Relaxed crystal structures

Be6C16N3 (Cmmm), no spin, relaxed in r2SCAN:
{"group": "Cmmm", "cell": {"a": 4.319, "b": 30.876, "c": 2.919}, "sites": [["N", "2a", 0, 0, 0], ["N", "4j", 0, 0.4574, 0.5], ["Be", "4h", 0.2549, 0, 0.5], ["Be", "8p", 0.2834, 0.0588, 0], ["C", "8p", 0.1619, 0.1114, 0], ["C", "8p", 0.3329, 0.1507, 0], ["C", "8p", 0.1668, 0.1905, 0], ["C", "8p", 0.3333, 0.2302, 0]]}

Be6C2N (P-3m1), relaxed in r2SCAN:
{"group": "P-3m1", "cell": {"a": 3.021, "c": 7.745}, "sites": [["N", "1a", 0, 0, 0], ["C", "2d", "1/3", "2/3", 0.3324], ["Be", "2c", 0, 0, 0.2731], ["Be", "2d", "1/3", "2/3", 0.0969], ["Be", "2d", "1/3", "2/3", 0.5783]]}

Be14C5N3 (R-3m), relaxed in r2SCAN:
{"group": "R-3m", "cell": {"a": 5.976, "c": 14.595}, "sites": [["C", "3a", 0, 0, 0], ["C", "3b", 0, 0, 0.5], ["C", "9e", 0.5, 0, 0], ["N", "9d", 0.5, 0, 0.5], ["Be", "6c", 0, 0, 0.3761], ["Be", "18h", 0.1535, 0.8465, 0.2022], ["Be", "18h", 0.8462, 0.1538, 0.0468]]}

TaW4C4N (Amm2), relaxed in r2SCAN:
{"group": "Amm2", "cell": {"a": 2.844, "b": 2.919, "c": 25.28}, "sites": [["Ta", "2a", 0, 0, 0], ["W", "2a", 0, 0, 0.2005], ["W", "2a", 0, 0, 0.3991], ["W", "2a", 0, 0, 0.6007], ["W", "2a", 0, 0, 0.8002], ["C", "2b", 0.5, 0, 0.0674], ["C", "2b", 0.5, 0, 0.2671], ["N", "2b", 0.5, 0, 0.4655], ["C", "2b", 0.5, 0, 0.6675], ["C", "2b", 0.5, 0, 0.8665]]}

Be16C3N7 (R-3m), relaxed in r2SCAN:
{"group": "R-3m", "cell": {"a": 2.901, "c": 73.472}, "sites": [["C", "3a", 0, 0, 0], ["C", "6c", 0, 0, 0.3674], ["N", "6c", 0, 0, 0.7347], ["N", "6c", 0, 0, 0.4343], ["N", "6c", 0, 0, 0.1338], ["N", "3b", 0, 0, 0.5], ["Be", "6c", 0, 0, 0.3422], ["Be", "6c", 0, 0, 0.0269], ["Be", "6c", 0, 0, 0.7121], ["Be", "6c", 0, 0, 0.4011], ["Be", "6c", 0, 0, 0.7574], ["Be", "6c", 0, 0, 0.1113], ["Be", "6c", 0, 0, 0.4671], ["Be", "6c", 0, 0, 0.1564]]}
